Relaxed structures from a DFT study of Al(C2H5)F adsorbed on Al-terminated Al3Ti(110)

They can include metastable forms and reference structures, such as a clean host or a free molecule. Learned potentials proposed many of the starting structures, and made any amorphous part.

A slab (Al67C2FH5Ti18), relaxed in rev-vdW-DF2 with the first 48 atoms held:
93
Lattice="10.842 0 0 -2.7105 12.9145 0 0 0 25" pbc="T T F"
Al 1.355 2.152 6
Al 4.066 2.152 6
Al 6.776 2.152 6
Al 9.487 2.152 6
Al -1.355 6.457 6
Al 1.355 6.457 6
Al 4.066 6.457 6
Al 6.776 6.457 6
Al -1.355 10.762 6
Al 1.355 10.762 6
Al 4.066 10.762 6
Al 6.776 10.762 6
Al 0 0 7.355
Ti 2.711 0 7.355
Al 5.421 0 7.355
Ti 8.132 0 7.355
Ti 0 4.305 7.355
Al 2.71 4.305 7.355
Ti 5.421 4.305 7.355
Al 8.132 4.305 7.355
Al 0 8.61 7.355
Ti 2.711 8.61 7.355
Al 5.421 8.61 7.355
Ti 8.131 8.61 7.355
Al 1.355 2.152 8.71
Al 4.066 2.152 8.71
Al 6.776 2.152 8.71
Al 9.487 2.152 8.71
Al -1.355 6.457 8.71
Al 1.355 6.457 8.71
Al 4.066 6.457 8.71
Al 6.776 6.457 8.71
Al -1.355 10.762 8.71
Al 1.355 10.762 8.71
Al 4.066 10.762 8.71
Al 6.776 10.762 8.71
Ti 0 0 10.066
Al 2.711 0 10.066
Ti 5.421 0 10.066
Al 8.132 0 10.066
Al 0 4.305 10.066
Ti 2.71 4.305 10.066
Al 5.421 4.305 10.066
Ti 8.132 4.305 10.066
Ti 0 8.61 10.066
Al 2.711 8.61 10.066
Ti 5.421 8.61 10.066
Al 8.131 8.61 10.066
Al 4.066 2.15 11.386
Al 6.776 2.15 11.406
Al 1.351 2.153 11.425
Al 9.484 2.157 11.393
Al -1.356 6.464 11.382
Al 1.351 6.453 11.417
Al 4.06 6.456 11.408
Al 6.772 6.46 11.403
Al -1.354 10.764 11.411
Al 1.358 10.761 11.408
Al 4.068 10.759 11.408
Al 6.777 10.763 11.406
Ti 2.725 0.005 12.785
Ti 8.138 0 12.78
Ti -0.019 4.302 12.803
Ti 5.415 4.303 12.781
Ti 2.707 8.601 12.792
Ti 8.126 8.615 12.782
Al 2.714 4.263 12.922
Al 8.101 4.318 12.919
Al 0.013 0.025 12.986
Al -0.005 8.607 12.977
Al 5.415 8.613 12.966
Al 2.726 12.897 12.954
Al 4.121 2.131 14.023
Al 9.447 2.15 14.011
Al 9.442 6.483 14.007
Al 6.782 2.154 14.059
Al 1.363 6.449 14.059
Al 4.06 6.444 14.061
Al 6.756 6.46 14.054
Al -1.349 10.77 14.064
Al 1.353 10.763 14.062
Al 4.068 10.761 14.064
Al 6.783 10.764 14.057
Al 1.444 2.085 14.161
Al 0.094 4.147 15.485
F 1.285 2.747 15.908
H 8.367 5.49 16.943
H -1.196 6.719 16.936
C -0.471 4.677 17.304
C 9.317 5.782 17.42
H 10.02 3.756 17.806
H 0.45 4.966 17.844
H 9.087 6.035 18.468

A slab (Al67C2FH5Ti18), relaxed in rev-vdW-DF2 with the first 48 atoms held:
93
Lattice="10.842 0 0 -2.7105 12.9145 0 0 0 25" pbc="T T F"
Al 1.355 2.152 6
Al 4.066 2.152 6
Al 6.776 2.152 6
Al 9.487 2.152 6
Al -1.355 6.457 6
Al 1.355 6.457 6
Al 4.066 6.457 6
Al 6.776 6.457 6
Al -1.355 10.762 6
Al 1.355 10.762 6
Al 4.066 10.762 6
Al 6.776 10.762 6
Al 0 0 7.355
Ti 2.711 0 7.355
Al 5.421 0 7.355
Ti 8.132 0 7.355
Ti 0 4.305 7.355
Al 2.71 4.305 7.355
Ti 5.421 4.305 7.355
Al 8.132 4.305 7.355
Al 0 8.61 7.355
Ti 2.711 8.61 7.355
Al 5.421 8.61 7.355
Ti 8.131 8.61 7.355
Al 1.355 2.152 8.71
Al 4.066 2.152 8.71
Al 6.776 2.152 8.71
Al 9.487 2.152 8.71
Al -1.355 6.457 8.71
Al 1.355 6.457 8.71
Al 4.066 6.457 8.71
Al 6.776 6.457 8.71
Al -1.355 10.762 8.71
Al 1.355 10.762 8.71
Al 4.066 10.762 8.71
Al 6.776 10.762 8.71
Ti 0 0 10.066
Al 2.711 0 10.066
Ti 5.421 0 10.066
Al 8.132 0 10.066
Al 0 4.305 10.066
Ti 2.71 4.305 10.066
Al 5.421 4.305 10.066
Ti 8.132 4.305 10.066
Ti 0 8.61 10.066
Al 2.711 8.61 10.066
Ti 5.421 8.61 10.066
Al 8.131 8.61 10.066
Al 1.356 2.146 11.382
Al 4.07 2.15 11.403
Al 6.783 2.154 11.408
Al 9.491 2.157 11.418
Al -1.351 6.456 11.425
Al 1.358 6.453 11.392
Al 4.066 6.46 11.406
Al 6.776 6.46 11.386
Al -1.356 10.761 11.411
Al 1.355 10.761 11.406
Al 4.064 10.765 11.408
Al 6.774 10.764 11.408
Ti 8.136 0.009 12.793
Ti 0.02 4.309 12.802
Ti 5.427 4.306 12.78
Ti 2.705 8.61 12.779
Ti 8.118 8.605 12.785
Ti 0.007 12.91 12.782
Al 2.741 4.292 12.92
Al 8.129 4.346 12.921
Al 0.005 0.004 12.977
Al -0.013 8.585 12.986
Al 5.407 8.628 12.954
Al 2.718 12.912 12.966
Al 1.401 2.127 14.007
Al 1.397 6.464 14.009
Al 6.722 6.479 14.023
Al 4.088 2.15 14.053
Al 6.783 2.167 14.061
Al 9.481 2.164 14.061
Al 4.061 6.456 14.059
Al -1.36 10.755 14.064
Al 1.35 10.761 14.057
Al 4.064 10.764 14.064
Al 6.78 10.761 14.062
Al 9.399 6.521 14.161
Al -0.074 4.47 15.486
F 9.556 5.853 15.906
H 1.46 2.021 16.929
H 2.612 3.37 16.911
C 0.543 3.984 17.3
C 1.702 2.989 17.404
H -0.34 3.603 17.846
H 0.805 4.933 17.802
H 1.97 2.764 18.45

A slab (Al67C2FH5Ti18), relaxed in rev-vdW-DF2 with the first 48 atoms held:
93
Lattice="10.842 0 0 -2.7105 12.9145 0 0 0 25" pbc="T T F"
Al 1.355 2.152 6
Al 4.066 2.152 6
Al 6.776 2.152 6
Al 9.487 2.152 6
Al -1.355 6.457 6
Al 1.355 6.457 6
Al 4.066 6.457 6
Al 6.776 6.457 6
Al -1.355 10.762 6
Al 1.355 10.762 6
Al 4.066 10.762 6
Al 6.776 10.762 6
Al 0 0 7.355
Ti 2.711 0 7.355
Al 5.421 0 7.355
Ti 8.132 0 7.355
Ti 0 4.305 7.355
Al 2.71 4.305 7.355
Ti 5.421 4.305 7.355
Al 8.132 4.305 7.355
Al 0 8.61 7.355
Ti 2.711 8.61 7.355
Al 5.421 8.61 7.355
Ti 8.131 8.61 7.355
Al 1.355 2.152 8.71
Al 4.066 2.152 8.71
Al 6.776 2.152 8.71
Al 9.487 2.152 8.71
Al -1.355 6.457 8.71
Al 1.355 6.457 8.71
Al 4.066 6.457 8.71
Al 6.776 6.457 8.71
Al -1.355 10.762 8.71
Al 1.355 10.762 8.71
Al 4.066 10.762 8.71
Al 6.776 10.762 8.71
Ti 0 0 10.066
Al 2.711 0 10.066
Ti 5.421 0 10.066
Al 8.132 0 10.066
Al 0 4.305 10.066
Ti 2.71 4.305 10.066
Al 5.421 4.305 10.066
Ti 8.132 4.305 10.066
Ti 0 8.61 10.066
Al 2.711 8.61 10.066
Ti 5.421 8.61 10.066
Al 8.131 8.61 10.066
Al 4.068 2.149 11.408
Al 1.358 2.151 11.408
Al 6.777 2.153 11.406
Al 9.488 2.154 11.411
Al 1.356 6.455 11.386
Al 4.066 6.454 11.406
Al 6.774 6.462 11.393
Al 9.482 6.458 11.424
Al -1.359 10.758 11.417
Al 1.349 10.761 11.408
Al 4.062 10.765 11.403
Al 6.775 10.769 11.382
Ti 8.126 0.005 12.782
Ti 0.015 4.309 12.784
Ti 5.428 4.305 12.78
Ti 2.705 8.608 12.781
Ti 8.113 8.607 12.804
Ti -0.003 12.906 12.792
Al 0.004 8.568 12.922
Al 5.391 8.623 12.919
Al 5.415 0.003 12.966
Al 2.726 4.287 12.954
Al 8.144 4.33 12.985
Al 8.127 12.911 12.977
Al 1.411 6.436 14.023
Al 6.737 6.455 14.011
Al 6.732 10.787 14.007
Al 1.353 2.154 14.061
Al 4.068 2.151 14.064
Al 6.783 2.154 14.057
Al 9.493 2.16 14.064
Al 4.072 6.459 14.059
Al 1.35 10.749 14.061
Al -1.347 10.754 14.059
Al 4.045 10.764 14.054
Al -1.266 6.389 14.16
Al 8.228 8.451 15.486
F -1.423 7.05 15.907
H 5.662 9.795 16.947
H 6.942 11.023 16.94
C 7.666 8.98 17.306
C 6.613 10.086 17.423
H 7.315 8.061 17.808
H 8.588 9.269 17.844
H 6.385 10.338 18.472

A slab (Al67C2FH5Ti18), relaxed in rev-vdW-DF2 with the first 48 atoms held:
93
Lattice="10.842 0 0 -2.7105 12.9145 0 0 0 25" pbc="T T F"
Al 1.355 2.152 6
Al 4.066 2.152 6
Al 6.776 2.152 6
Al 9.487 2.152 6
Al -1.355 6.457 6
Al 1.355 6.457 6
Al 4.066 6.457 6
Al 6.776 6.457 6
Al -1.355 10.762 6
Al 1.355 10.762 6
Al 4.066 10.762 6
Al 6.776 10.762 6
Al 0 0 7.355
Ti 2.711 0 7.355
Al 5.421 0 7.355
Ti 8.132 0 7.355
Ti 0 4.305 7.355
Al 2.71 4.305 7.355
Ti 5.421 4.305 7.355
Al 8.132 4.305 7.355
Al 0 8.61 7.355
Ti 2.711 8.61 7.355
Al 5.421 8.61 7.355
Ti 8.131 8.61 7.355
Al 1.355 2.152 8.71
Al 4.066 2.152 8.71
Al 6.776 2.152 8.71
Al 9.487 2.152 8.71
Al -1.355 6.457 8.71
Al 1.355 6.457 8.71
Al 4.066 6.457 8.71
Al 6.776 6.457 8.71
Al -1.355 10.762 8.71
Al 1.355 10.762 8.71
Al 4.066 10.762 8.71
Al 6.776 10.762 8.71
Ti 0 0 10.066
Al 2.711 0 10.066
Ti 5.421 0 10.066
Al 8.132 0 10.066
Al 0 4.305 10.066
Ti 2.71 4.305 10.066
Al 5.421 4.305 10.066
Ti 8.132 4.305 10.066
Ti 0 8.61 10.066
Al 2.711 8.61 10.066
Ti 5.421 8.61 10.066
Al 8.131 8.61 10.066
Al 9.489 2.149 11.408
Al 1.356 2.153 11.406
Al 4.067 2.155 11.411
Al 6.778 2.151 11.408
Al 1.352 6.461 11.388
Al 4.061 6.457 11.428
Al 6.776 6.453 11.388
Al 9.486 6.454 11.404
Al -1.359 10.765 11.408
Al 1.354 10.77 11.386
Al 4.062 10.758 11.415
Al 6.77 10.761 11.408
Ti 2.705 0.007 12.785
Ti 0.005 4.305 12.778
Ti 5.433 4.312 12.788
Ti 2.691 8.607 12.792
Ti 8.126 8.608 12.779
Ti 5.417 12.905 12.793
Al -0.031 8.623 12.918
Al 5.424 8.569 12.917
Al 10.836 0.001 12.969
Al 2.723 4.333 12.989
Al 8.144 4.289 12.955
Al 2.706 12.91 12.978
Al 6.826 6.439 14.028
Al 1.312 6.452 14.002
Al 1.308 10.788 14.012
Al 1.359 2.157 14.057
Al 4.071 2.162 14.063
Al 6.772 2.154 14.062
Al 9.488 2.152 14.064
Al -1.353 6.46 14.056
Al 4.072 10.749 14.057
Al 6.77 10.747 14.061
Al -1.375 10.759 14.064
Al 4.146 6.409 14.17
Al 2.751 8.472 15.474
F 3.962 7.096 15.914
H -0.143 8.819 16.639
C 1.973 8.999 17.218
H 1.98 10.101 17.299
H 0.507 7.372 17.426
C 0.542 8.473 17.432
H 2.639 8.632 18.018
H 0.119 8.808 18.393

A slab (Al67C2FH5Ti18), relaxed in rev-vdW-DF2 with the first 48 atoms held:
93
Lattice="10.842 0 0 -2.7105 12.9145 0 0 0 25" pbc="T T F"
Al 1.355 2.152 6
Al 4.066 2.152 6
Al 6.776 2.152 6
Al 9.487 2.152 6
Al -1.355 6.457 6
Al 1.355 6.457 6
Al 4.066 6.457 6
Al 6.776 6.457 6
Al -1.355 10.762 6
Al 1.355 10.762 6
Al 4.066 10.762 6
Al 6.776 10.762 6
Al 0 0 7.355
Ti 2.711 0 7.355
Al 5.421 0 7.355
Ti 8.132 0 7.355
Ti 0 4.305 7.355
Al 2.71 4.305 7.355
Ti 5.421 4.305 7.355
Al 8.132 4.305 7.355
Al 0 8.61 7.355
Ti 2.711 8.61 7.355
Al 5.421 8.61 7.355
Ti 8.131 8.61 7.355
Al 1.355 2.152 8.71
Al 4.066 2.152 8.71
Al 6.776 2.152 8.71
Al 9.487 2.152 8.71
Al -1.355 6.457 8.71
Al 1.355 6.457 8.71
Al 4.066 6.457 8.71
Al 6.776 6.457 8.71
Al -1.355 10.762 8.71
Al 1.355 10.762 8.71
Al 4.066 10.762 8.71
Al 6.776 10.762 8.71
Ti 0 0 10.066
Al 2.711 0 10.066
Ti 5.421 0 10.066
Al 8.132 0 10.066
Al 0 4.305 10.066
Ti 2.71 4.305 10.066
Al 5.421 4.305 10.066
Ti 8.132 4.305 10.066
Ti 0 8.61 10.066
Al 2.711 8.61 10.066
Ti 5.421 8.61 10.066
Al 8.131 8.61 10.066
Al 4.066 2.15 11.386
Al 6.776 2.15 11.406
Al 1.351 2.153 11.425
Al 9.484 2.157 11.393
Al -1.356 6.464 11.382
Al 1.351 6.453 11.417
Al 4.06 6.456 11.408
Al 6.772 6.46 11.403
Al -1.354 10.764 11.411
Al 1.358 10.761 11.408
Al 4.068 10.759 11.408
Al 6.777 10.763 11.406
Ti 2.725 0.005 12.785
Ti 8.138 0 12.78
Ti -0.019 4.302 12.803
Ti 5.415 4.303 12.781
Ti 2.707 8.601 12.792
Ti 8.126 8.615 12.782
Al 2.714 4.263 12.922
Al 8.101 4.318 12.919
Al 0.013 0.025 12.986
Al -0.005 8.606 12.977
Al 5.414 8.613 12.966
Al 2.725 12.897 12.954
Al 4.121 2.131 14.023
Al 9.447 2.149 14.011
Al 9.442 6.483 14.007
Al 6.782 2.154 14.059
Al 1.363 6.449 14.059
Al 4.06 6.444 14.061
Al 6.755 6.459 14.055
Al -1.35 10.77 14.064
Al 1.352 10.763 14.062
Al 4.068 10.761 14.064
Al 6.783 10.764 14.057
Al 1.444 2.085 14.161
Al 0.091 4.146 15.485
F 1.284 2.747 15.907
H 8.358 5.479 16.943
H -1.207 6.711 16.94
C -0.477 4.671 17.305
C 9.307 5.772 17.422
H 10.016 3.749 17.804
H 0.442 4.962 17.846
H 9.077 6.023 18.47
